Relaxed structures: I-42d ZnCN2(110) on F-43m InP(110)

3 cells of ZnCN2(110) on 4 of InP(110), with [1-1-3] along [1-1-1]; the film is strained by +1.8% and −4.2% in the plane and −0.4% along its normal. The learned potential PET-MAD placed the film on the substrate, for up to three pairs of terminations. DFT then relaxed up to 6 Å on each side of the interface, with the rest of the substrate held and the rest of the film rigid, and the same atoms of each slab alone.

The interface (36 C, 44 In, 72 N, 44 P and 36 Zn atoms), relaxed in r2SCAN+rVV10:
232
Lattice="8.3241 5.886 0 -8.3241 5.886 0 0 0 53.76" pbc="T T F"
P -2.083 4.235 7.036
P 2.079 4.235 7.036
P -2.083 10.121 7.036
P 2.079 10.121 7.036
In -4.165 5.468 7.697
In -0.003 5.468 7.697
In 4.159 5.468 7.697
In -0.003 11.354 7.697
In -2.079 2.93 9.256
In 2.084 2.93 9.256
In -2.079 8.816 9.256
In 2.084 8.816 9.256
P 0.002 1.466 9.356
P -4.16 7.352 9.356
P 0.002 7.352 9.356
P 4.164 7.352 9.356
P -2.08 4.383 11.39
P 2.082 4.383 11.39
P -2.08 10.269 11.39
P 2.082 10.269 11.39
In -4.16 5.865 11.45
In 0.002 5.865 11.45
In 4.164 5.865 11.45
In 0.002 11.752 11.45
P 0 1.472 13.496
In -2.081 2.943 13.496
In 2.081 2.943 13.496
P -4.162 7.357 13.496
P 0 7.358 13.496
P 4.162 7.357 13.496
In -2.081 8.829 13.496
In 2.081 8.829 13.496
In 0 0 15.577
P -6.243 4.414 15.577
P -2.081 4.415 15.577
P 2.081 4.415 15.577
P 6.243 4.414 15.577
In -4.162 5.886 15.577
In 0 5.886 15.577
In 4.162 5.886 15.577
P 0 1.472 17.658
In -2.081 2.943 17.658
In 2.081 2.943 17.658
P -4.162 7.357 17.658
P 0 7.358 17.658
P 4.162 7.357 17.658
In -2.081 8.829 17.658
In 2.081 8.829 17.658
In 0 0 19.739
P -6.243 4.414 19.739
P -2.081 4.415 19.739
P 2.081 4.415 19.739
P 6.243 4.414 19.739
In -4.162 5.886 19.739
In 0 5.886 19.739
In 4.162 5.886 19.739
P 0 1.472 21.82
In -2.081 2.943 21.82
In 2.081 2.943 21.82
P -4.162 7.357 21.82
P 0 7.358 21.82
P 4.162 7.357 21.82
In -2.081 8.829 21.82
In 2.081 8.829 21.82
P -6.215 4.412 23.914
P -2.086 4.371 23.92
P 2.063 4.41 23.91
In -4.137 5.895 23.898
In -0.028 5.873 23.857
In 4.158 5.864 23.881
P -2.09 10.287 23.919
In 0.005 11.739 23.879
P -0.023 7.501 25.856
P 0.014 1.398 25.979
In -2.076 2.881 26.024
In 2.027 2.913 25.984
P 4.171 7.285 25.987
P -4.161 7.424 25.975
In 2.161 8.802 25.99
In -2.111 8.932 26.1
In -0.135 5.631 27.458
In -4.157 5.628 27.725
In 0.237 11.577 27.946
In 4.019 5.741 28.006
P -2.069 4.269 28.114
P 1.891 4.319 28.096
P 6.257 4.507 28.2
P 2.209 10.003 28.209
N 0.624 0.903 29.932
N 3.597 6.768 30
N -4.398 6.227 30.072
C -3.2 6.604 30.289
N -2.059 6.905 30.348
Zn -4.743 4.203 30.393
Zn 0.989 4.197 30.373
C 2.436 6.572 30.364
C -0.463 0.694 30.479
Zn -1.897 10.09 30.52
N 1.289 6.27 30.653
N 6.775 6.249 30.916
Zn -5.989 7.098 30.919
N -3.041 3.36 31.014
N -0.186 9.211 31.013
N 2.57 3.208 31.072
C -1.866 3.67 31.181
Zn -0.354 7.205 31.167
Zn 5.112 7.233 31.18
C 3.705 3.575 31.33
C 0.944 9.554 31.314
N -0.683 3.893 31.438
N 4.844 3.901 31.65
N 2.093 9.821 31.658
N -6.161 6.825 32.959
N -0.621 6.905 33.131
N 4.91 6.931 33.151
C 1.046 1.269 33.346
Zn -0.385 3.643 33.47
C -1.759 7.187 33.482
C 3.779 7.213 33.518
Zn 5.157 3.646 33.625
Zn 2.394 9.553 33.629
N -0.067 1.653 33.678
N -2.892 7.536 33.769
N 2.648 7.563 33.813
N 1.281 4.59 33.909
N -4.244 4.6 33.986
N -1.501 10.49 33.993
Zn -4.569 6.585 34.109
Zn 1.007 6.567 34.142
Zn 6.586 6.601 34.117
C -3.112 4.25 34.281
C 2.392 4.231 34.272
C -0.375 10.142 34.312
N -1.972 3.96 34.633
N 3.509 3.937 34.681
N 0.758 9.861 34.685
N -4.801 6.853 36.099
N 0.749 6.853 36.099
N 6.298 6.853 36.099
C -5.887 6.486 36.52
C -0.338 6.486 36.52
C 5.212 6.486 36.52
Zn -1.738 4.109 36.68
Zn 3.811 4.109 36.68
Zn 1.036 9.995 36.68
N -0.027 3.14 36.921
N -6.964 6.083 36.919
N -1.414 6.083 36.919
N 4.135 6.083 36.919
N -2.801 9.026 36.921
N 2.748 9.026 36.921
Zn -0.351 1.166 37.162
Zn -3.126 7.052 37.162
Zn 2.424 7.052 37.162
C -4.5 3.549 37.32
C 1.049 3.549 37.32
C -1.726 9.435 37.32
N -3.413 3.913 37.744
N 2.136 3.913 37.744
N -0.638 9.799 37.744
N -0.64 0.994 39.16
N -3.414 6.88 39.16
N 2.135 6.88 39.16
C -1.724 1.366 39.581
C -4.499 7.252 39.581
C 1.051 7.252 39.581
Zn -3.125 3.747 39.741
Zn 2.424 3.747 39.741
Zn -0.35 9.633 39.741
N -1.412 4.717 39.979
N 4.138 4.717 39.979
N -5.575 7.659 39.98
N -0.025 7.659 39.98
N 5.524 7.659 39.98
N 1.363 10.603 39.979
Zn 1.037 0.804 40.22
Zn -1.738 6.69 40.22
Zn 3.812 6.69 40.22
C -5.884 4.306 40.372
C -0.335 4.306 40.372
C 5.214 4.306 40.372
N -4.8 3.934 40.801
N 0.749 3.934 40.801
N -2.025 9.82 40.801
N 0.761 0.952 42.22
N -2.014 6.838 42.22
N 3.535 6.838 42.22
C -0.356 0.668 42.621
C -3.131 6.554 42.621
C 2.419 6.554 42.621
Zn -4.533 4.216 42.776
Zn 1.017 4.216 42.776
Zn -1.758 10.102 42.776
N -4.245 6.208 42.983
N 1.304 6.208 42.983
N 6.853 6.208 42.983
N -2.834 3.294 43.108
N 2.715 3.294 43.108
N -0.059 9.18 43.108
Zn -5.924 7.215 43.229
Zn -0.375 7.215 43.229
Zn 5.174 7.215 43.229
C -1.707 3.607 43.462
C 3.842 3.607 43.462
C 1.067 9.492 43.462
N -0.578 3.849 43.856
N 4.971 3.849 43.856
N 2.196 9.735 43.856
N -6.169 6.91 45.212
N -0.619 6.91 45.212
N 4.93 6.91 45.212
C 1.04 1.251 45.646
C -1.735 7.137 45.646
C 3.815 7.137 45.646
Zn -0.389 3.571 45.914
Zn -4.468 6.419 45.949
Zn 1.081 6.419 45.949
Zn 6.63 6.419 45.949
Zn -3.164 9.457 45.914
Zn 2.385 9.457 45.914
N -0.082 1.567 46.001
N -2.857 7.453 46.001
N 2.692 7.453 46.001
N -4.365 4.576 46.4
N 1.185 4.576 46.4
N -1.59 10.462 46.4
C -3.195 4.158 46.561
C 2.354 4.158 46.561
C -0.42 10.044 46.561
N -2.085 3.774 46.742
N 3.465 3.774 46.742
N 0.69 9.66 46.742

The strained slab of I-42d ZnCN2(110) alone (36 C, 72 N and 36 Zn atoms), relaxed in r2SCAN+rVV10:
144
Lattice="8.3241 5.886 0 -8.3241 5.886 0 0 0 30.24" pbc="T T F"
N 0.697 1.135 6.794
N -2.078 7.021 6.794
N 3.471 7.021 6.794
C -0.416 0.773 7.009
C -3.191 6.659 7.009
C 2.359 6.659 7.009
N -4.362 6.245 7.186
N 1.187 6.245 7.186
N 6.736 6.244 7.186
N -2.876 3.362 7.582
N 2.673 3.362 7.582
Zn -4.48 4.402 7.625
Zn 1.069 4.402 7.624
Zn -5.947 7.239 7.644
Zn -0.397 7.239 7.644
Zn 5.152 7.239 7.644
N -0.102 9.248 7.582
Zn -1.705 10.288 7.624
C -1.75 3.677 7.932
C 3.799 3.677 7.932
C 1.025 9.563 7.932
N -0.627 3.9 8.354
N 4.923 3.9 8.354
N 2.148 9.786 8.354
N -6.126 6.964 9.713
N -0.577 6.964 9.713
N 4.972 6.964 9.713
C 1.071 1.319 10.12
C -1.703 7.205 10.12
C 3.846 7.205 10.12
Zn -0.381 3.599 10.338
Zn -3.156 9.485 10.338
Zn 2.393 9.485 10.338
N -0.056 1.634 10.481
N -2.831 7.521 10.481
N 2.718 7.52 10.481
N -4.249 4.605 10.584
N 1.3 4.605 10.584
N -1.474 10.491 10.584
Zn -4.53 6.602 10.78
Zn 1.02 6.602 10.78
Zn 6.569 6.602 10.78
C -3.136 4.252 10.952
C 2.413 4.252 10.952
C -0.362 10.138 10.952
N -2.021 3.959 11.36
N 3.529 3.959 11.36
N 0.754 9.845 11.36
N -4.803 6.865 12.773
N 0.747 6.865 12.773
N 6.296 6.865 12.773
C -5.889 6.498 13.194
C -0.34 6.498 13.194
C 5.21 6.498 13.194
Zn -1.74 4.121 13.354
Zn 3.809 4.121 13.354
Zn 1.034 10.007 13.354
N -0.029 3.151 13.595
N -6.966 6.095 13.593
N -1.416 6.095 13.593
N 4.133 6.095 13.593
N -2.804 9.037 13.595
N 2.746 9.037 13.595
Zn -0.353 1.177 13.835
Zn -3.128 7.063 13.835
Zn 2.421 7.063 13.835
C -4.502 3.561 13.994
C 1.047 3.561 13.994
C -1.728 9.447 13.994
N -3.415 3.925 14.418
N 2.134 3.925 14.418
N -0.64 9.811 14.418
N -0.642 1.006 15.834
N -3.417 6.892 15.834
N 2.133 6.892 15.834
C -1.726 1.377 16.255
C -4.501 7.263 16.255
C 1.049 7.263 16.255
Zn -3.127 3.759 16.415
Zn 2.422 3.759 16.415
Zn -0.353 9.645 16.415
N -1.414 4.729 16.653
N 4.136 4.729 16.653
N -5.577 7.671 16.653
N -0.028 7.671 16.653
N 5.522 7.671 16.653
N 1.361 10.615 16.653
Zn 1.035 0.816 16.893
Zn -1.74 6.702 16.893
Zn 3.809 6.702 16.893
C -5.886 4.318 17.046
C -0.337 4.318 17.046
C 5.212 4.318 17.046
N -4.802 3.946 17.475
N 0.747 3.946 17.475
N -2.028 9.832 17.475
N 0.758 0.964 18.894
N -2.016 6.85 18.894
N 3.533 6.85 18.894
C -0.358 0.679 19.294
C -3.133 6.566 19.294
C 2.417 6.566 19.294
Zn -4.535 4.228 19.45
Zn 1.015 4.228 19.45
Zn -1.76 10.114 19.45
N -4.247 6.22 19.657
N 1.302 6.22 19.657
N 6.851 6.22 19.657
N -2.836 3.306 19.782
N 2.713 3.306 19.782
N -0.062 9.192 19.782
Zn -5.926 7.227 19.902
Zn -0.377 7.226 19.902
Zn 5.172 7.227 19.902
C -1.71 3.618 20.136
C 3.84 3.618 20.136
C 1.065 9.504 20.136
N -0.58 3.86 20.53
N 4.969 3.86 20.53
N 2.194 9.746 20.53
N -6.171 6.921 21.885
N -0.622 6.921 21.885
N 4.928 6.922 21.885
C 1.038 1.263 22.32
C -1.737 7.149 22.32
C 3.812 7.149 22.32
Zn -0.392 3.583 22.588
Zn -4.471 6.431 22.622
Zn 1.079 6.431 22.622
Zn 6.628 6.431 22.622
Zn -3.166 9.469 22.588
Zn 2.383 9.469 22.588
N -0.085 1.578 22.675
N -2.859 7.464 22.675
N 2.69 7.464 22.675
N -4.367 4.588 23.074
N 1.183 4.588 23.074
N -1.592 10.474 23.074
C -3.197 4.17 23.234
C 2.352 4.17 23.234
C -0.423 10.056 23.234
N -2.087 3.786 23.416
N 3.463 3.786 23.416
N 0.688 9.672 23.416
